Relaxed structures: amorphous Ge29Sb12Te34.2Se24.8

A learned potential made each cell by melting and quenching, and set its density. DFT then relaxed only the atoms.

A cell of the glass (Ge23Sb10Se20Te27), relaxed in r2SCAN-D3:
80
Lattice="13.6608 0 0 0 13.6608 0 0 0 13.6608" pbc="T T T"
Te 3.155 2.776 0.039
Se 2.088 6.977 0.049
Se 13.137 0.678 0.317
Te 3.018 12.035 0.3
Ge 12.918 11.93 0.372
Ge 10.814 6.211 0.555
Te 8.188 6.818 0.62
Ge 1.826 0.667 0.823
Sb 6.518 1.976 0.96
Ge 0.582 5.601 1.244
Se 4.939 9.248 1.474
Se 9.028 2.385 1.586
Ge 1.058 8.95 1.575
Ge 4.036 6.957 2.087
Se 5.648 3.911 2.487
Te 12.632 7.286 2.476
Te 8.689 9.918 2.734
Sb 8.689 12.818 2.716
Te 5.956 13.417 2.687
Sb 7.879 5.148 2.898
Te 12.981 11.21 2.942
Se 1.707 4.403 2.991
Te 2.192 0.89 3.377
Ge 6.225 9.228 3.418
Se 2.357 8.159 3.724
Sb 1.983 11.806 3.838
Te 6.045 6.85 4.426
Ge 11.598 4.981 4.521
Te 11.766 2.307 4.583
Ge 1.644 6.063 4.701
Se 5.38 10.873 4.97
Sb 8.502 2.296 5.252
Se 11.668 9.217 5.304
Ge 9.562 10.254 5.431
Te 8.956 13.077 5.515
Se 9.776 5.73 5.979
Te 5.656 2.149 6.059
Se 13.355 5.971 6.072
Se 3.224 5.527 6.336
Ge 1.274 12.01 6.471
Se 1.461 2.187 6.559
Se 8.074 8.669 6.751
Se 1.384 9.671 6.859
Te 12.474 12.701 7.012
Ge 6.329 10.229 7.054
Sb 12.563 1.865 7.226
Se 9.248 2.282 7.784
Ge 1.383 4.819 7.794
Ge 9.359 4.66 8.036
Te 6.794 5.351 8.145
Te 11.524 8.449 8.071
Te 3.083 12.766 8.245
Te 4.587 8.659 8.271
Te 6.99 12.381 8.424
Ge 5.963 2.739 8.513
Ge 9.704 10.562 8.601
Ge 2.307 1.517 8.708
Ge 0.177 9.652 9.035
Se 3.753 3.324 9.38
Te 1.096 7.222 9.841
Ge 6.449 7.522 9.753
Te 10.825 5.025 10.174
Ge 8.402 9.053 10.258
Ge 10.517 7.705 10.452
Te 0.543 1.424 10.627
Te 11.378 11.713 10.568
Ge 6.843 1.815 10.713
Ge 3.089 8.73 10.75
Sb 5.519 11.539 10.692
Te 9.223 0.881 11.192
Se 5.217 0.304 11.645
Te 4.785 6.786 11.602
Sb 1.505 3.868 11.715
Te 7.009 4.107 12.055
Se 7.417 10.283 12.083
Te 1.068 11.049 12.303
Sb 9.633 3.271 12.705
Te 11.868 8.232 12.691
Sb 10.566 10.87 13.058
Se 13.105 4.147 13.358

A cell of the glass (Ge24Sb10Se20Te28), relaxed in r2SCAN-D3:
82
Lattice="13.7721 0 0 0 13.7721 0 0 0 13.7721" pbc="T T T"
Te 2.892 1.879 0.179
Te 10.461 4.685 0.187
Ge 10.989 7.724 0.4
Te 10.623 10.608 0.524
Ge 7.95 3.332 0.815
Ge 2.418 4.519 0.908
Se 6.404 10.503 0.858
Se 0.311 7.191 1.753
Te 0.012 11.42 1.768
Se 6.609 5.068 1.864
Ge 7.258 12.483 1.992
Sb 11.263 3.051 2.386
Ge 7.709 8.896 2.378
Te 4.98 13.612 2.409
Ge 13.463 9.124 2.872
Te 0.203 3.402 3.067
Se 5.482 8.131 3.271
Sb 3.004 11.244 3.258
Se 11.511 0.147 3.619
Sb 2.471 6.866 3.847
Se 11.288 8.729 3.818
Te 1.795 13.731 3.847
Ge 6.438 4.071 3.987
Te 8.248 11.281 4.102
Se 7.564 1.974 4.156
Te 10.125 4.941 4.251
Te 3.858 3.854 4.472
Ge 13.266 12.368 4.459
Ge 0.381 5.429 4.738
Ge 11.982 6.639 4.78
Ge 5.427 0.946 4.854
Te 1.27 9.38 4.945
Ge 5.411 8.775 5.513
Se 4.422 11.052 5.671
Ge 6.45 12.528 5.715
Sb 11.146 1.451 5.846
Se 7.011 5.399 5.858
Sb 1.407 1.996 6.17
Se 9.536 13.326 6.531
Te 3.559 7.289 6.623
Se 7.339 8.876 6.828
Se 0.382 4.597 6.963
Ge 4.861 4.825 6.956
Te 13.254 0.234 7.239
Te 10.986 9.678 7.295
Se 3.403 0.908 7.526
Te 12.202 7.126 7.466
Sb 10.089 5.067 8.094
Te 6.59 12.228 8.382
Ge 6.525 7.232 8.511
Ge 8.623 0.031 8.659
Te 7.813 2.513 8.775
Ge 2.967 11.397 8.848
Te 0.316 11.14 9.377
Ge 3.018 1.218 9.829
Te 8.888 6.905 9.792
Te 11.968 4.032 9.948
Sb 9.941 10.239 9.873
Te 2.211 7.03 10.049
Se 0.779 1.796 10.229
Ge 3.281 9.406 10.429
Te 10.417 13.073 10.361
Se 4.284 3.106 10.546
Te 5.832 8.725 10.772
Se 3.466 12.865 10.921
Ge 6.49 2.381 11.077
Ge 4.624 6.179 11.327
Sb 12.266 10.161 11.727
Ge 1.039 12.174 11.815
Sb 10.449 2.667 11.867
Se 12.27 7.626 11.931
Te 6.427 13.75 12.152
Se 7.335 4.21 12.284
Ge 0.828 2.39 12.57
Sb 8.268 10.281 12.744
Ge 1.514 7.304 12.774
Te 2.466 10.027 12.89
Se 0.535 4.705 12.975
Te 12.398 1.165 13.366
Te 8.298 7.544 13.402
Se 3.873 6.576 13.629
Te 8.7 13.556 13.728

A cell of the glass (Ge23Sb10Se20Te28), relaxed in r2SCAN-D3:
81
Lattice="13.7263 0 0 0 13.7263 0 0 0 13.7263" pbc="T T T"
Se 7.981 1.151 0.091
Ge 11.199 8.292 0.357
Te 0.008 1.511 0.543
Se 7.681 7.788 0.507
Ge 13.592 12.423 0.827
Te 4.21 2.361 0.905
Te 0.033 9.213 0.901
Te 10.094 4.104 1.104
Ge 7.625 10.137 1.05
Ge 5.413 7.892 1.284
Sb 6.236 4.199 1.435
Te 2.577 12.484 1.398
Te 0.609 5.071 1.62
Ge 2.751 9.81 1.889
Sb 6.059 0.319 2.013
Te 9.797 10.776 2.311
Ge 11.9 5.221 2.491
Se 4.708 6.021 2.676
Te 5.605 10.086 2.806
Se 11.086 7.458 2.885
Te 10.897 0.788 3.061
Ge 8.579 12.971 3.294
Te 12.664 12.403 3.435
Ge 13.067 8.983 3.466
Te 7.036 2.468 3.624
Ge 2.134 12.935 4.141
Sb 1.245 4.537 4.316
Se 1.207 7.286 4.257
Sb 3.888 2.389 4.512
Se 1.339 1.522 4.551
Te 8.035 5.542 4.569
Se 4.613 13.616 4.559
Ge 6.103 7.505 4.843
Te 12.174 4.185 5.04
Ge 9.714 1.268 5.722
Se 8.593 12.786 5.746
Te 8.557 8.998 5.993
Ge 0.751 7.738 6.543
Se 12.164 8.285 6.642
Se 1.804 9.863 6.717
Ge 8.783 6.524 6.796
Se 4.626 6.762 6.787
Ge 11.294 6.086 6.885
Te 11.913 0.605 7.095
Se 4.082 2.986 7.061
Te 5.243 11.059 7.223
Te 11.702 11.569 7.215
Ge 5.66 1.323 7.848
Te 8.035 2.969 7.893
Te 1.364 5.54 7.851
Ge 0.412 11.256 8.136
Sb 7.777 10.477 8.303
Sb 2.175 13.269 8.34
Sb 4.339 8.701 8.481
Sb 7.209 5.736 8.817
Te 12.565 5.213 9.08
Te 0.392 1.209 9.742
Se 6.738 8.52 9.713
Ge 11.201 13.713 10.102
Se 8.297 13.643 10.18
Sb 4.182 4.365 10.274
Ge 0.167 10.136 10.359
Te 3.269 11.697 10.431
Te 5.025 1.731 10.534
Ge 8.289 2.38 10.498
Te 9.364 5.935 10.58
Se 1.306 8.055 10.732
Se 11.637 9.365 10.774
Ge 12.792 7.287 11.033
Te 11.011 2.504 11.076
Te 1.843 4.273 11.893
Se 1.151 11.661 11.936
Se 5.781 5.506 12.009
Sb 1.908 1.468 12.136
Ge 7.974 4.298 12.259
Ge 8.511 12.98 12.52
Se 6.925 11.225 12.754
Te 11.036 12.386 12.772
Se 11.912 6.112 12.914
Te 3.605 8.614 13.347
Ge 10.953 1.47 13.721

A cell of the glass (Ge24Sb10Se20Te28), relaxed in r2SCAN-D3:
82
Lattice="13.7721 0 0 0 13.7721 0 0 0 13.7721" pbc="T T T"
Ge 1.661 1.723 0.326
Ge 7.091 8.158 0.331
Se 12.892 1.716 0.727
Se 2.693 13.333 0.785
Te 0.326 5.328 1.05
Sb 4.519 4.489 1.112
Te 6.504 10.556 1.201
Se 13.228 11.602 1.175
Se 2.346 9.214 1.358
Se 7.522 6.464 1.904
Te 6.523 2.699 2.015
Se 10.099 9.73 1.969
Ge 12.321 13.707 2.175
Te 9.746 13.379 2.386
Ge 1.666 11.283 2.586
Te 2.594 2.968 2.711
Ge 3.904 0.538 2.799
Te 10.39 3.818 2.832
Sb 11.914 7.992 2.76
Ge 13.201 3.414 2.932
Sb 4.201 8.222 3.247
Ge 7.91 8.245 3.718
Ge 10.039 1.522 4.174
Te 13.414 9.984 4.165
Te 3.829 10.679 4.595
Te 12.762 0.855 4.679
Te 2.295 6.726 4.658
Te 2.105 0.032 4.959
Te 8.037 11.203 5.032
Te 10.234 7.451 5.056
Ge 10.635 4.767 5.419
Se 6.127 7.661 5.426
Te 5.757 0.36 5.535
Te 13.318 4.692 5.542
Te 7.145 4.369 5.69
Ge 7.984 1.85 5.785
Ge 1.604 9.067 5.999
Sb 3.59 2.03 6.319
Ge 5.908 9.992 6.314
Se 11.163 12.262 6.816
Ge 9.156 11.185 7.343
Se 0.837 11.815 7.804
Te 13.132 2.375 7.896
Te 2.784 5.078 7.892
Te 13.294 7.747 7.908
Sb 9.125 1.448 8.25
Ge 7.495 4.685 8.317
Se 9.912 4.413 8.549
Te 7.51 12.803 8.639
Te 3.399 9.037 8.692
Te 9.394 8.988 8.693
Se 3.137 1.353 8.834
Ge 12.48 11.91 8.79
Ge 6.451 8.85 8.917
Ge 1.601 3.162 9.207
Ge 1.75 7.068 9.17
Te 6.755 2.436 9.382
Ge 12.653 0.491 9.821
Ge 2.363 11.55 9.752
Sb 12.097 9.406 9.902
Te 6.387 6.344 9.968
Se 5.791 10.456 10.75
Ge 10.215 3.819 10.948
Se 12.119 5.168 11.311
Te 10.59 1.238 11.359
Se 0.974 10.163 11.428
Sb 7.754 11.983 11.399
Se 0.631 0.069 11.483
Se 1.58 6.663 11.5
Sb 1.313 4.076 11.93
Se 11.072 11.465 12.151
Te 6 0.194 12.338
Te 4.146 3.496 12.294
Se 8.784 8.318 12.352
Ge 13.469 11.875 12.517
Te 8.349 4.338 12.688
Se 5.021 7.61 13.022
Sb 4.19 10.083 13.349
Se 12.599 8.137 13.405
Ge 10.612 9.385 13.447
Sb 8.074 1.689 13.659
Ge 11.635 5.802 13.714

A cell of the glass (Ge24Sb10Se20Te28), relaxed in r2SCAN-D3:
82
Lattice="13.7721 0 0 0 13.7721 0 0 0 13.7721" pbc="T T T"
Te 10.29 3.774 0.012
Te 1.568 1.993 0.11
Ge 5.859 8.084 0.061
Te 13.669 8.618 0.067
Te 3.747 6.614 0.236
Ge 2.518 9.44 0.533
Ge 13.172 11.32 0.57
Te 11.257 0.478 0.742
Te 5.572 10.482 1.078
Se 1.728 11.845 1.228
Sb 10.739 8.201 1.341
Te 7.83 6.964 1.384
Se 0.061 5.345 1.585
Sb 8.308 2.989 1.934
Te 7.665 0.215 2.091
Ge 0.462 3.089 2.219
Sb 4.28 3.427 2.152
Te 4.019 0.576 2.801
Ge 12.416 1.508 2.835
Se 10.576 10.377 2.773
Ge 2.466 8.859 3.087
Se 10.606 6.528 3.393
Ge 9.853 13.401 3.592
Se 7.256 9.225 3.947
Sb 13.078 6.008 4.003
Se 1.834 3.345 4.133
Te 10.441 2.454 4.242
Se 3.34 10.849 4.203
Te 13.311 13.2 4.225
Te 6.095 3.752 4.305
Te 3.873 6.943 4.385
Te 0.102 8.703 4.355
Sb 6.059 0.928 4.827
Ge 9.568 9.664 4.858
Ge 2.214 0.96 4.995
Ge 6.339 11.343 5.032
Ge 6.207 7.692 5.765
Te 8.964 12.098 5.886
Ge 11.025 8.019 6.342
Sb 12.064 0.642 6.529
Ge 3.319 10.078 6.459
Te 4.115 2.124 6.723
Sb 2.303 7.568 6.855
Se 0.269 2.307 7.037
Se 5.674 9.858 7.049
Se 8.147 1.661 7.324
Te 2.026 11.977 7.699
Te 8.786 7.362 7.86
Te 12.533 5.378 7.958
Te 11.881 9.998 7.951
Ge 7.308 3.968 8.161
Se 4.327 6.759 8.268
Ge 3.656 0.126 8.353
Se 12.81 13.162 8.739
Se 5.693 12.836 8.923
Ge 7.1 0.974 9.34
Ge 0.137 1.444 9.262
Ge 10.374 5.815 9.322
Se 8.221 11.024 9.392
Te 1.042 8.843 9.635
Ge 9.99 9.142 9.665
Se 5.846 2.869 9.9
Se 9.075 4.002 9.939
Ge 13.615 6.557 10.032
Te 2.457 1.31 10.363
Sb 3.229 7.248 10.691
Se 1.563 5.22 10.909
Sb 10.367 12.248 10.853
Te 12.377 2.725 10.955
Te 8.585 0.575 11.475
Te 11.452 6.853 11.504
Se 6.595 8.251 11.52
Se 3.305 10.778 11.492
Ge 7.357 10.526 11.585
Se 13.351 12.537 11.95
Ge 5.298 11.557 12.483
Ge 2.372 12.871 12.669
Te 4.967 0.267 12.825
Ge 13.108 1.008 12.789
Sb 8.279 5.385 12.771
Te 9.4 10.84 13.189
Te 6.318 3.348 13.621

A cell of the glass (Ge23Sb8Se20Te27), relaxed in r2SCAN-D3:
78
Lattice="13.5458 0 0 0 13.5458 0 0 0 13.5458" pbc="T T T"
Ge 13.439 3.836 0.112
Se 2.371 2.843 0.169
Ge 9.491 8.421 0.236
Te 7.302 6.898 0.401
Ge 11.544 7.009 0.465
Se 12.484 9.81 0.53
Ge 4.973 9.017 0.572
Te 6.251 3.401 0.985
Te 2.884 10.926 1.047
Ge 9.127 1.679 1.052
Ge 3.381 4.868 1.284
Te 1.002 6.295 1.263
Te 11.424 0.266 1.398
Ge 6.766 11.562 1.938
Te 9.256 10.256 2.151
Sb 0.727 9.557 2.305
Ge 1.96 1.626 2.371
Ge 10.419 4.324 2.455
Se 7.863 0.207 2.712
Se 4.389 7.443 2.719
Se 4.05 0.249 2.788
Se 12.728 3.174 2.83
Ge 5.86 1.665 2.865
Te 11.293 6.97 3.077
Te 2.926 3.733 3.865
Sb 0.429 5.173 3.902
Te 13.519 11.749 4.018
Sb 7.72 8.837 4.209
Se 7.21 4.93 4.344
Ge 3.958 8.507 4.704
Ge 6.224 2.876 5.07
Te 4.256 11.108 5.094
Te 8.16 11.333 5.411
Se 1.644 8.25 5.485
Te 9.819 7.604 5.699
Se 1.562 0.856 6.245
Se 7.692 1.322 6.208
Se 10.544 4.119 6.22
Se 11.326 0.391 6.283
Sb 1.491 11.03 6.29
Se 5.418 7.763 6.48
Sb 8.329 5.398 6.642
Te 4.712 3.699 7.09
Te 0.776 4.602 7.087
Ge 5.029 9.99 7.429
Ge 13.18 0.601 7.74
Ge 3.252 1.613 7.799
Sb 10.156 2.12 7.843
Ge 7.378 10.801 7.789
Sb 1.954 7.174 7.92
Se 4.758 13.322 7.968
Te 12.964 8.154 8.421
Ge 6.717 1.126 8.475
Se 8.497 8.812 8.466
Ge 12.321 5.307 8.715
Te 3.023 9.874 8.993
Se 12.489 2.362 9.167
Te 13.431 12.043 9.195
Te 8.307 12.708 9.26
Ge 5.979 3.238 9.979
Te 2.421 2.117 10.209
Te 8.476 4.363 10.333
Te 4.935 6.343 10.477
Sb 2.343 12.824 10.65
Ge 7.906 8.846 10.77
Te 0.472 5.08 11.02
Te 5.872 10.398 11.299
Ge 7.357 6.502 11.372
Se 9.775 9.79 11.836
Te 13.228 7.574 12.006
Ge 6.247 1.913 12.286
Se 8.37 0.552 12.416
Te 12.371 1.293 12.592
Te 3.448 7.318 12.594
Se 4.806 0.044 12.75
Ge 6.783 12.226 13.025
Te 1.004 12.892 13.128
Se 10.775 4.706 13.542
